Relaxed structures from a DFT study of these cases:
- a Si dangling bond (backed by three Si) with N in place of the Si near the interface of Al2O3 on Si(001)
- a Si dangling bond (backed by three Si) near the interface of Al2O3 on Si(001)

They can include metastable forms and reference structures, such as a clean host or a free molecule. Learned potentials proposed many of the starting structures, and made any amorphous part.

A periodic cell (Al54H3NO93Si103, charge -2), relaxed in r2SCAN:
254
Lattice="10.8885 0 0 0 10.8885 0 0.0498 0.3116 31.9149" pbc="T T T"
O 1.431 4.262 0.057
O 4.034 7.13 0.108
Si 8.369 2.603 0.548
Si 0.219 5.317 0.53
Si 5.101 5.949 0.523
Si 6.003 10.453 0.499
Si 10.703 0.47 0.679
Si 2.555 3.218 0.703
Si 3.034 8.287 0.715
Si 7.743 8.797 0.658
Si 6.865 1.371 1.847
Si 1.374 6.995 1.81
Si 6.801 7.003 1.845
Si 9.554 4.196 1.887
Si 9.501 9.739 1.898
Si 1.43 1.582 1.969
Si 4.104 4.376 1.984
Si 4.304 9.714 2.004
Si 5.523 2.886 3.166
Si 8.206 5.633 3.18
Si 0.045 8.36 3.193
Si 2.848 0.199 3.252
Si 0.009 2.896 3.336
Si 2.712 5.703 3.319
Si 8.212 0.184 3.362
Si 5.544 8.31 3.381
Si 4.164 1.589 4.617
Si 6.86 4.267 4.571
Si 9.563 7.007 4.582
Si 1.426 9.725 4.58
Si 9.568 1.55 4.706
Si 1.388 4.295 4.658
Si 4.109 7.007 4.692
Si 6.885 9.688 4.72
Si 0.08 0.186 5.995
Si 5.503 0.214 6.011
Si 2.782 2.933 5.99
Si 8.207 2.949 6.012
Si 5.501 5.62 5.98
Si 0.034 5.669 5.996
Si 8.255 8.34 6.038
Si 2.764 8.393 6.012
Si 1.422 1.57 7.366
Si 6.863 1.576 7.383
Si 4.14 4.288 7.358
Si 9.574 4.311 7.376
Si 1.41 7.024 7.372
Si 6.86 6.985 7.373
Si 4.129 9.749 7.378
Si 9.62 9.722 7.376
Si 2.762 0.206 8.742
Si 8.259 0.213 8.728
Si 5.491 2.943 8.728
Si 0.064 2.952 8.737
Si 2.792 5.662 8.724
Si 5.509 8.382 8.732
Si 8.23 5.661 8.757
Si 0.072 8.379 8.754
Si 4.121 1.583 10.069
Si 9.608 1.577 10.118
Si 1.418 4.339 10.113
Si 6.868 4.289 10.097
Si 4.148 7.021 10.108
Si 9.593 7.042 10.119
Si 1.411 9.736 10.138
Si 6.898 9.741 10.095
Si 5.532 0.26 11.396
Si 2.761 2.927 11.437
Si 0.057 0.209 11.521
Si 8.217 2.932 11.465
Si 0.072 5.724 11.502
Si 5.558 5.686 11.461
Si 2.772 8.361 11.488
Si 8.27 8.411 11.506
Si 4.175 4.28 12.729
Si 4.197 9.765 12.716
Si 6.873 1.556 12.846
Si 9.586 4.311 12.792
Si 1.425 1.591 12.863
Si 6.944 7.025 12.871
Si 1.377 7.113 12.955
Si 9.563 9.785 12.951
Si 2.92 0.229 14.114
Si 2.789 5.561 14.071
Si 5.551 8.467 14.104
Si 10.79 2.87 14.173
Si 5.554 2.996 14.153
Si 8.189 0.277 14.334
Si 8.331 5.66 14.26
Si 0.108 8.622 14.437
Si 4.144 7.047 15.263
Si 1.436 4.123 15.39
Si 4.248 1.616 15.523
Si 6.916 4.268 15.586
Si 9.654 1.472 15.724
Si 9.666 7.051 15.691
Si 6.814 9.714 15.693
Si 1.643 10.154 15.816
Si 2.303 2.223 16.625
Si 5.687 5.96 16.642
Si 0.568 5.844 16.726
Si 2.7 8.252 16.654
N 1.627 0.635 16.903
Si 5.647 0.453 17.035
Si 8.066 2.686 17.01
Si 7.989 8.118 17.018
O 1.61 7.075 17.092
O 6.837 6.962 17.311
O 6.999 1.394 17.507
H 4.88 5.418 17.757
O 3.668 8.658 17.874
O 2.301 2.671 18.191
O 0.468 5.117 18.194
O 8.504 8.74 18.412
O 8.364 3.294 18.47
O 5.237 0.338 18.686
Al 1.553 0.715 18.843
Al 1.068 3.612 19.156
O 1.279 9.927 19.185
Al 7.022 0.859 19.366
O 0.353 1.98 19.466
Al 3.712 8.171 19.505
O 8.78 0.562 19.575
O 2.43 4.709 19.716
O 5.411 7.529 19.684
O 5.372 4.641 19.816
Al 1.109 6.011 19.772
O 7.904 5.534 19.857
Al 8.636 9.618 19.921
O 2.203 7.439 20.045
Al 7.689 3.696 20.101
Al 6.245 6.066 20.072
O 10.648 7.166 20.124
O 2.806 0.952 20.298
O 6.588 2.263 20.288
Al 0.79 8.735 20.331
Al 4.384 11.062 20.31
O 6.916 10.149 20.351
Al 9.902 1.553 20.509
O 0.162 4.611 20.502
Al 3.873 4.369 20.567
Al 9.091 6.559 20.695
O 4.269 9.373 20.679
Al 6.012 8.704 20.938
O 10.105 9.561 20.852
O 8.035 8.031 21.076
O 9.083 3.041 21.154
O 4.059 2.926 21.562
O 5.193 0.677 21.844
O 6.137 6.477 21.829
Al 2.688 1.796 21.865
O 10.644 0.9 21.972
Al 5.811 2.441 22.004
O 3.446 5.408 22.05
O 6.922 3.977 22.056
Al 10.417 4.339 22.098
O 1.359 9.176 22.094
O 9.071 5.623 22.239
O 1.467 3.063 22.318
Al 10.64 10.012 22.49
O 6.177 9.068 22.717
Al 4.674 6.401 22.771
Al 6.631 10.868 22.828
O 7.323 1.6 22.898
Al 8.3 3.037 22.948
Al 2.166 4.563 22.942
Al 8.21 8.381 22.855
O 0.714 5.533 23.007
Al 7.224 5.505 23.085
O 3.973 7.899 23.246
O 9.989 8.258 23.188
O 8.307 10.151 23.237
O 2.155 0.852 23.265
O 10.041 3.104 23.446
Al 2.414 8.693 23.363
Al 0.404 1.762 23.462
O 5.26 2.7 23.929
Al 10.896 6.919 23.895
O 7.66 7.097 23.948
O 5.486 5.543 24.048
Al 4.969 9.127 24.236
O 10.709 10.804 24.205
O 7.937 4.281 24.313
O 2.955 4.087 24.434
O 5.698 10.781 24.448
O 1.461 7.763 24.54
Al 4.728 4.159 24.686
O 3.167 9.691 24.696
Al 9.098 10.442 24.801
Al 2.137 0.398 25.019
Al 5.064 1.382 25.035
O 1.029 2 25.265
O 10.262 6.103 25.328
Al 8.865 5.026 25.566
Al 7.394 7.644 25.612
O 5.708 8.268 25.632
O 3.436 1.512 25.653
O 8.548 9.01 25.701
Al 2.313 3.082 25.822
Al 1.998 8.415 26.141
O 8.538 0.57 26.167
O 7.736 6.081 26.437
O 1.418 10.194 26.397
O 5.856 1.972 26.533
O 4.499 4.306 26.472
O 1.848 4.854 26.608
O 3.465 7.412 26.735
O 9.865 4.201 26.801
Al 0.274 5.728 26.89
Al 3.417 5.678 27.037
Al 7.341 1.344 27.152
O 0.792 7.504 27.151
Al 8.222 9.731 27.349
Al 5.187 8.096 27.401
O 2.751 2.836 27.688
Al 4.734 2.838 27.66
O 7.231 8.277 27.688
Al 0.405 10.853 27.702
O 9.935 9.714 27.945
Al 9.656 2.959 27.977
O 7.945 2.627 28.155
O 5.643 6.514 28.236
Al 7.613 6.579 28.155
O 7.048 10.871 28.21
O 10.608 1.508 28.313
O 4.681 9.402 28.382
O 9.424 6.895 28.536
Al 10.648 8.123 28.461
Al 1.894 4.188 28.748
O 0.494 5.233 28.669
O 4.434 1.334 28.776
O 3.321 5.25 28.817
Al 2.703 1.529 28.932
O 5.601 3.755 28.95
O 1.788 10.934 28.908
Al 5.455 10.733 29.118
O 7.953 5.213 29.277
Al 4.996 5.38 29.403
Al 7.288 3.621 29.516
Al 9.807 5.408 29.608
O 9.887 3.505 29.661
O 1.64 2.71 29.837
O 0.571 8.577 29.866
Al 10.857 2.084 30.158
Al 1.392 9.947 30.359
O 5.713 10.914 30.837
O 0.398 0.448 31.023
O 5.507 5.579 31.022
O 7.538 3.17 31.148
O 10.278 6.011 31.162
H 8.214 8.739 31.186
H 3.4 2.905 31.524
O 2.616 9.639 31.488
O 9.794 2.014 31.88

A periodic cell (Al54H3NO93Si103, charge -2), relaxed in r2SCAN:
254
Lattice="10.8885 0 0 0 10.8885 0 0.0498 0.3116 31.9149" pbc="T T T"
O 1.463 4.26 0.027
O 4.05 7.109 0.105
Si 0.245 5.307 0.534
Si 5.115 5.932 0.545
Si 6.015 10.444 0.509
Si 8.376 2.587 0.564
Si 10.707 0.451 0.706
Si 2.573 3.212 0.714
Si 3.055 8.264 0.727
Si 7.751 8.784 0.665
Si 1.393 6.975 1.822
Si 6.881 1.35 1.861
Si 9.577 4.178 1.886
Si 6.816 6.986 1.853
Si 9.51 9.716 1.912
Si 1.444 1.569 1.972
Si 4.118 4.362 2.005
Si 4.324 9.695 2.013
Si 2.865 0.183 3.249
Si 5.531 2.86 3.172
Si 8.226 5.613 3.176
Si 0.056 8.332 3.196
Si 0.023 2.875 3.335
Si 2.724 5.685 3.333
Si 8.23 0.161 3.372
Si 5.56 8.287 3.389
Si 4.179 1.559 4.627
Si 6.879 4.242 4.566
Si 9.579 6.978 4.587
Si 1.442 9.701 4.574
Si 9.591 1.527 4.713
Si 1.398 4.269 4.666
Si 4.127 6.984 4.704
Si 6.902 9.664 4.729
Si 0.102 0.163 5.99
Si 5.514 0.189 6.011
Si 2.798 2.902 5.985
Si 8.226 2.919 6.003
Si 0.043 5.646 5.994
Si 5.519 5.592 5.973
Si 8.274 8.305 6.035
Si 2.777 8.372 6.005
Si 4.16 4.252 7.346
Si 1.448 1.538 7.367
Si 6.884 1.547 7.375
Si 9.593 4.274 7.372
Si 1.425 7 7.36
Si 6.879 6.951 7.37
Si 4.144 9.718 7.377
Si 9.638 9.694 7.362
Si 2.802 0.185 8.748
Si 8.276 0.182 8.707
Si 0.075 2.904 8.722
Si 5.512 2.908 8.715
Si 2.81 5.628 8.694
Si 8.25 5.625 8.748
Si 5.521 8.34 8.719
Si 0.092 8.355 8.733
Si 4.181 1.549 10.091
Si 9.606 1.544 10.11
Si 1.448 4.286 10.076
Si 6.879 4.253 10.088
Si 4.167 6.967 10.091
Si 9.61 7.019 10.091
Si 1.434 9.707 10.116
Si 6.914 9.702 10.071
Si 5.606 0.225 11.428
Si 2.806 2.908 11.407
Si 0.103 5.691 11.436
Si 2.798 8.325 11.44
Si 0.074 0.184 11.486
Si 8.209 2.888 11.462
Si 5.571 5.642 11.455
Si 8.255 8.356 11.465
Si 4.213 4.228 12.748
Si 9.571 4.324 12.716
Si 4.227 9.709 12.681
Si 1.463 1.575 12.8
Si 6.942 1.516 12.943
Si 1.419 7.049 12.882
Si 6.936 6.994 12.867
Si 9.566 9.723 12.874
Si 10.868 2.958 14.035
Si 2.887 11.009 14.034
Si 2.864 5.577 14.065
Si 5.567 8.448 14.112
Si 5.499 2.892 14.227
Si 8.316 5.613 14.225
Si 0.066 8.465 14.281
Si 8.334 0.206 14.396
Si 4.147 7.077 15.324
Si 1.452 4.184 15.353
Si 1.366 10.072 15.537
Si 4.07 1.485 15.559
Si 6.953 4.182 15.568
Si 9.941 1.529 15.68
Si 9.624 7.015 15.666
Si 6.832 9.707 15.708
N 0.709 0.824 16.133
Si 1.961 2.111 16.428
Si 5.731 5.912 16.623
Si 2.591 8.322 16.617
Si 0.535 5.86 16.707
Si 8.149 2.637 17.046
Si 7.981 8.101 17.033
Si 5.621 0.446 17.052
O 1.557 7.101 17.132
O 6.868 6.907 17.345
O 7.017 1.371 17.509
H 4.937 5.339 17.733
O 3.535 8.817 17.839
O 2.013 2.251 18.088
O 0.43 5.089 18.169
O 8.511 8.736 18.423
O 8.376 3.278 18.507
O 5.218 0.383 18.716
Al 1.541 0.831 19.203
Al 0.988 3.603 19.154
O 1.271 10.038 19.181
Al 7.004 0.875 19.376
Al 3.714 8.23 19.436
O 8.759 0.58 19.615
O 2.452 4.589 19.565
O 5.403 7.586 19.596
O 0.301 2.034 19.674
Al 1.119 6.026 19.706
O 5.372 4.667 19.818
O 7.896 5.57 19.849
Al 8.615 9.622 19.936
Al 6.229 6.116 19.995
O 2.21 7.458 19.974
Al 7.655 3.736 20.119
O 10.655 7.19 20.083
O 6.579 2.281 20.306
Al 0.789 8.769 20.309
O 6.881 10.152 20.34
O 2.846 0.999 20.434
Al 4.421 11.071 20.364
Al 3.859 4.38 20.541
O 0.22 4.658 20.527
Al 9.808 1.572 20.625
Al 9.089 6.604 20.681
O 4.252 9.378 20.682
O 10.112 9.589 20.844
Al 6 8.684 20.958
O 8.04 8.07 21.085
O 9.061 3.108 21.185
O 4.092 2.989 21.602
O 6.086 6.574 21.764
O 5.192 0.71 21.893
O 10.59 0.905 22.045
Al 2.765 1.854 21.998
Al 5.825 2.476 22.036
O 3.377 5.457 21.974
O 6.907 4.026 22.056
Al 10.403 4.395 22.107
O 1.36 9.193 22.079
O 9.058 5.669 22.222
O 1.486 3.076 22.35
Al 10.628 10.008 22.517
Al 4.627 6.428 22.718
O 6.178 9.105 22.73
O 7.339 1.636 22.898
Al 2.148 4.601 22.948
Al 8.195 8.413 22.876
Al 6.635 10.899 22.876
Al 8.296 3.09 22.977
O 0.696 5.564 23.028
Al 7.198 5.551 23.078
O 3.957 7.924 23.243
O 9.979 8.274 23.186
O 2.157 0.864 23.311
O 8.317 10.183 23.253
Al 2.405 8.736 23.377
Al 0.407 1.796 23.496
O 10.044 3.15 23.454
Al 10.888 6.949 23.925
O 7.63 7.124 23.95
O 5.273 2.708 23.955
O 5.456 5.55 23.972
O 10.732 10.786 24.244
O 7.923 4.326 24.31
Al 4.962 9.144 24.257
O 2.97 4.094 24.403
O 1.449 7.806 24.549
O 5.7 10.803 24.479
Al 4.729 4.181 24.689
O 3.173 9.72 24.708
Al 9.111 10.46 24.83
Al 2.128 0.421 25.07
Al 5.06 1.401 25.079
O 1.028 2.037 25.28
O 10.239 6.126 25.342
Al 8.855 5.036 25.586
Al 7.382 7.657 25.636
O 5.693 8.271 25.64
O 3.43 1.548 25.692
O 8.535 9.025 25.701
Al 2.302 3.142 25.844
O 8.534 0.593 26.173
Al 1.991 8.424 26.169
O 7.712 6.081 26.441
O 1.425 10.205 26.43
O 4.476 4.322 26.471
O 1.841 4.903 26.518
O 5.862 1.999 26.557
O 9.86 4.2 26.805
O 3.457 7.422 26.753
Al 0.275 5.724 26.897
Al 3.377 5.685 27.055
Al 7.344 1.36 27.176
O 0.786 7.504 27.155
Al 5.174 8.098 27.416
Al 8.214 9.736 27.361
O 2.719 2.884 27.733
Al 4.718 2.854 27.676
O 7.235 8.273 27.68
Al 0.406 10.843 27.75
O 9.925 9.709 27.945
Al 9.668 2.962 27.999
O 7.953 2.637 28.177
Al 7.608 6.575 28.168
O 7.043 10.875 28.214
O 10.606 1.501 28.338
O 5.641 6.526 28.256
O 4.68 9.418 28.377
O 9.432 6.876 28.523
Al 10.64 8.119 28.465
O 0.516 5.217 28.664
O 4.422 1.345 28.772
O 3.309 5.264 28.839
Al 1.898 4.182 28.901
O 1.796 10.93 28.93
Al 2.692 1.533 28.953
O 5.595 3.77 28.952
Al 5.448 10.743 29.134
O 7.957 5.213 29.289
Al 4.992 5.393 29.425
Al 7.277 3.628 29.539
Al 9.815 5.402 29.621
O 9.91 3.51 29.675
O 1.637 2.679 29.899
O 0.577 8.584 29.852
Al 10.837 2.065 30.206
Al 1.402 9.937 30.387
O 5.715 10.922 30.843
O 0.398 0.421 31.041
O 5.522 5.56 31.036
O 7.551 3.158 31.155
O 10.313 6.015 31.156
H 8.222 8.725 31.19
H 3.433 2.91 31.535
O 2.639 9.607 31.487
O 9.798 1.992 31.873

A periodic cell (Al54H3NO93Si103, charge -1, net moment 1 μB), relaxed in r2SCAN:
254
Lattice="10.8885 0 0 0 10.8885 0 0.0498 0.3116 31.9149" pbc="T T T"
O 1.46 4.259 0.038
O 4.046 7.11 0.112
Si 0.242 5.306 0.529
Si 5.114 5.932 0.535
Si 6.013 10.442 0.501
Si 8.376 2.589 0.555
Si 10.708 0.45 0.69
Si 2.574 3.208 0.703
Si 3.049 8.267 0.723
Si 7.75 8.781 0.654
Si 1.391 6.976 1.818
Si 6.815 6.986 1.846
Si 6.878 1.351 1.854
Si 9.574 4.179 1.883
Si 9.508 9.715 1.902
Si 1.444 1.566 1.964
Si 4.118 4.359 1.994
Si 4.321 9.695 2.008
Si 2.86 0.18 3.247
Si 5.535 2.862 3.17
Si 8.222 5.612 3.175
Si 0.054 8.337 3.193
Si 0.025 2.876 3.332
Si 2.725 5.683 3.327
Si 8.226 0.161 3.368
Si 5.558 8.289 3.383
Si 4.176 1.56 4.618
Si 6.878 4.243 4.566
Si 9.576 6.98 4.581
Si 1.44 9.702 4.574
Si 9.59 1.526 4.705
Si 1.401 4.269 4.66
Si 4.126 6.984 4.694
Si 6.899 9.663 4.723
Si 0.102 0.16 5.992
Si 5.515 0.186 6.007
Si 2.794 2.903 5.985
Si 8.224 2.92 6.001
Si 0.045 5.641 5.991
Si 5.519 5.592 5.974
Si 8.27 8.309 6.034
Si 2.776 8.371 6.004
Si 4.158 4.253 7.346
Si 1.448 1.537 7.372
Si 6.881 1.547 7.372
Si 9.59 4.277 7.369
Si 1.424 6.998 7.358
Si 6.876 6.952 7.37
Si 4.142 9.718 7.375
Si 9.636 9.695 7.364
Si 8.27 0.181 8.712
Si 0.072 2.91 8.727
Si 5.512 2.91 8.715
Si 2.806 5.628 8.697
Si 8.246 5.623 8.749
Si 5.517 8.344 8.722
Si 0.089 8.356 8.736
Si 2.8 0.182 8.752
Si 4.182 1.549 10.089
Si 9.602 1.545 10.111
Si 1.444 4.292 10.08
Si 6.876 4.254 10.091
Si 4.162 6.968 10.09
Si 9.607 7.016 10.091
Si 1.432 9.706 10.118
Si 6.908 9.705 10.075
Si 5.602 0.225 11.434
Si 2.804 2.908 11.408
Si 0.098 5.69 11.445
Si 2.795 8.322 11.447
Si 0.07 0.182 11.487
Si 8.205 2.888 11.468
Si 5.566 5.643 11.46
Si 8.251 8.355 11.467
Si 9.563 4.326 12.723
Si 4.229 9.704 12.685
Si 1.46 1.573 12.797
Si 4.209 4.228 12.751
Si 6.934 1.519 12.947
Si 1.419 7.043 12.893
Si 6.932 6.993 12.869
Si 9.562 9.724 12.872
Si 10.868 2.958 14.036
Si 2.888 11.014 14.034
Si 2.86 5.571 14.074
Si 5.566 8.447 14.119
Si 5.492 2.896 14.231
Si 8.309 5.612 14.233
Si 0.054 8.466 14.286
Si 8.325 0.197 14.394
Si 4.143 7.075 15.326
Si 1.442 4.184 15.361
Si 1.365 10.076 15.531
Si 4.07 1.483 15.564
Si 6.946 4.183 15.575
Si 9.937 1.523 15.672
Si 9.618 7.014 15.671
Si 6.825 9.709 15.717
N 0.705 0.821 16.114
Si 1.958 2.105 16.43
Si 5.722 5.912 16.637
Si 2.59 8.323 16.628
Si 0.528 5.86 16.716
Si 7.978 8.102 17.038
Si 5.618 0.448 17.065
Si 8.146 2.637 17.062
O 1.549 7.106 17.119
O 6.866 6.907 17.334
O 7.016 1.372 17.51
H 4.926 5.339 17.744
O 3.543 8.81 17.84
O 2.005 2.238 18.084
O 0.431 5.088 18.173
O 8.516 8.739 18.419
O 8.378 3.284 18.514
O 5.214 0.385 18.72
Al 1.538 0.826 19.217
Al 0.982 3.603 19.169
O 1.275 10.033 19.168
Al 7.005 0.871 19.39
Al 3.721 8.224 19.441
O 8.76 0.581 19.615
O 2.449 4.583 19.569
O 5.411 7.584 19.592
O 0.297 2.031 19.673
Al 1.121 6.024 19.721
O 5.368 4.67 19.815
O 7.897 5.571 19.852
Al 8.618 9.62 19.94
Al 6.231 6.113 20.008
O 2.214 7.455 19.968
Al 7.656 3.738 20.135
O 10.658 7.189 20.085
O 6.58 2.283 20.308
Al 0.792 8.769 20.308
O 6.883 10.146 20.333
O 2.843 0.997 20.44
Al 4.418 11.069 20.374
Al 3.859 4.379 20.545
O 0.213 4.658 20.529
Al 9.807 1.569 20.631
Al 9.094 6.6 20.688
O 4.255 9.375 20.683
O 10.119 9.593 20.839
Al 6.004 8.681 20.961
O 8.046 8.07 21.084
O 9.064 3.105 21.19
O 4.092 2.986 21.602
O 6.088 6.579 21.768
O 5.198 0.707 21.894
O 10.596 0.904 22.045
Al 2.758 1.86 22.001
Al 5.825 2.475 22.041
O 3.379 5.458 21.976
O 6.909 4.027 22.054
Al 10.41 4.389 22.116
O 1.365 9.195 22.074
O 9.062 5.664 22.227
O 1.483 3.085 22.349
Al 10.632 10.007 22.516
Al 4.628 6.428 22.723
O 6.184 9.106 22.73
O 7.342 1.637 22.899
Al 8.198 8.414 22.877
Al 6.64 10.9 22.881
Al 8.298 3.089 22.983
Al 2.151 4.605 22.952
O 0.699 5.568 23.027
Al 7.202 5.551 23.082
O 3.961 7.926 23.243
O 9.984 8.276 23.182
O 2.155 0.869 23.313
O 8.323 10.184 23.251
Al 2.409 8.738 23.375
Al 0.403 1.786 23.507
O 10.046 3.145 23.462
Al 10.891 6.952 23.924
O 7.635 7.125 23.95
O 5.275 2.709 23.952
O 5.46 5.55 23.973
O 10.734 10.789 24.243
O 7.923 4.326 24.312
Al 4.965 9.146 24.256
O 2.971 4.098 24.408
O 1.452 7.809 24.548
O 5.708 10.802 24.482
Al 4.733 4.181 24.69
O 3.18 9.726 24.7
Al 9.113 10.46 24.829
Al 2.137 0.419 25.069
Al 5.066 1.402 25.075
O 1.029 2.031 25.288
O 10.244 6.127 25.341
Al 8.858 5.039 25.584
Al 7.385 7.659 25.635
O 5.697 8.272 25.639
O 3.436 1.549 25.687
O 8.541 9.025 25.701
Al 2.306 3.136 25.841
O 8.542 0.593 26.176
Al 1.992 8.422 26.169
O 7.717 6.084 26.441
O 1.431 10.203 26.426
O 4.484 4.324 26.471
O 1.844 4.895 26.536
O 5.867 1.999 26.553
O 3.46 7.424 26.748
O 9.862 4.205 26.805
Al 0.276 5.726 26.896
Al 3.386 5.688 27.05
Al 7.348 1.359 27.173
O 0.788 7.505 27.158
Al 5.178 8.1 27.414
Al 8.219 9.737 27.36
O 2.728 2.878 27.725
Al 4.724 2.853 27.672
O 7.236 8.277 27.681
Al 0.408 10.848 27.736
O 9.931 9.712 27.948
Al 9.667 2.965 27.994
O 7.954 2.636 28.175
Al 7.61 6.578 28.166
O 7.047 10.876 28.213
O 10.611 1.507 28.332
O 5.644 6.527 28.253
O 4.68 9.415 28.382
O 9.431 6.882 28.529
Al 10.643 8.121 28.467
O 0.511 5.218 28.667
O 4.428 1.344 28.772
O 3.312 5.265 28.834
Al 2.698 1.533 28.946
Al 1.9 4.183 28.865
O 1.796 10.933 28.926
O 5.597 3.768 28.952
Al 5.452 10.743 29.126
O 7.957 5.214 29.288
Al 4.995 5.392 29.416
Al 7.28 3.628 29.532
Al 9.813 5.404 29.616
O 9.905 3.508 29.677
O 1.643 2.687 29.889
O 0.577 8.577 29.862
Al 10.847 2.069 30.186
Al 1.403 9.937 30.375
O 5.715 10.92 30.841
O 0.397 0.425 31.033
O 5.519 5.562 31.031
O 7.545 3.162 31.155
O 10.305 6.013 31.159
H 8.223 8.72 31.182
H 3.434 2.903 31.529
O 2.628 9.618 31.495
O 9.798 1.995 31.883
